Relaxed structures: bilayer Mn(OH)2

The layers stand free in vacuum.

One layer alone (2 H, 1 Mn and 2 O atoms), relaxed in r2SCAN+rVV10:
5
Lattice="3.3023 0 0 -1.6511 2.8598 0 0 0 22.68" pbc="T T F"
H 1.651 0.953 11.612
O 1.651 0.953 12.572
Mn 0 0 13.636
O 0 1.907 14.701
H 0 1.907 15.661
